Relaxed surfaces of GeS (P63mc)

Miller indices refer to the conventional cell with roughly a = 3.5 Å, c = 10.1 Å. A slab's termination, or an adsorbate's site, needn't be the most stable one. Unless it was free, the lattice is the bulk crystal's, which may come from another functional.

A (0001) slab (2 Ge and 2 S atoms), relaxed in r2SCAN+rVV10 with the first 2 atoms held:
4
Lattice="3.4419 0 0 -1.7209 2.9808 0 0 0 20.5471" pbc="T T F"
Ge 0 1.987 8.301
S 0 1.987 12.246
S 1.721 0.994 6.957
Ge 1.721 0.994 13.591
